Relaxed crystal structures

CuSe2 (Pnnm), relaxed in vdW-DF-cx:
{"group": "Pnnm", "cell": {"a": 5.012, "b": 6.155, "c": 3.725}, "sites": [["Cu", "2a", 0, 0, 0], ["Se", "4g", 0.1886, 0.3829, 0]]}

YSe2 (P4/nmm), relaxed in vdW-DF-cx:
{"group": "P4/nmm", "origin": 2, "cell": {"a": 4.041, "c": 8.221}, "sites": [["Y", "2c", 0.25, 0.25, 0.274], ["Se", "2c", 0.25, 0.25, 0.6309], ["Se", "2a", 0.75, 0.25, 0]]}

LuSe2 (P4/nmm), relaxed in vdW-DF-cx:
{"group": "P4/nmm", "origin": 2, "cell": {"a": 3.987, "c": 8.082}, "sites": [["Lu", "2c", 0.25, 0.25, 0.2724], ["Se", "2c", 0.25, 0.25, 0.6291], ["Se", "2a", 0.75, 0.25, 0]]}

LuSe2 (P21/c), relaxed in vdW-DF-cx:
{"group": "P2_1/c", "cell": {"a": 8.07, "b": 3.967, "c": 8.073, "beta": 90.03}, "sites": [["Lu", "4e", 0.2271, 0.2301, 0.3741], ["Se", "4e", 0.1288, 0.7454, 0.1251], ["Se", "4e", 0.4991, 0.7085, 0.3774]]}

TaSe2 (P-3m1), relaxed in vdW-DF-cx:
{"group": "P-3m1", "cell": {"a": 3.441, "c": 6.218}, "sites": [["Ta", "1a", 0, 0, 0], ["Se", "2d", "1/3", "2/3", 0.2683]]}

LaSe2 (P4/nmm), relaxed in vdW-DF-cx:
{"group": "P4/nmm", "origin": 2, "cell": {"a": 4.187, "c": 8.562}, "sites": [["La", "2c", 0.25, 0.25, 0.2755], ["Se", "2c", 0.25, 0.25, 0.6356], ["Se", "2a", 0.75, 0.25, 0]]}

LuSe2 (Immm), relaxed in vdW-DF-cx:
{"group": "Immm", "cell": {"a": 3.835, "b": 5.395, "c": 13.114}, "sites": [["Lu", "4i", 0, 0, 0.1395], ["Se", "4j", 0.5, 0, 0.29], ["Se", "4h", 0, 0.2494, 0.5]]}

LuSe2 (Pnma), relaxed in vdW-DF-cx:
{"group": "Pnma", "cell": {"a": 23.224, "b": 4.079, "c": 6.815}, "sites": [["Lu", "4c", 0.0609, 0.25, 0.6074], ["Lu", "4c", 0.3125, 0.25, 0.5439], ["Se", "4c", 0.3553, 0.25, 0.9442], ["Se", "4c", 0.1198, 0.25, 0.9559], ["Se", "4c", 0.2306, 0.75, 0.6497], ["Se", "4c", -0.0048, 0.75, 0.7406]]}
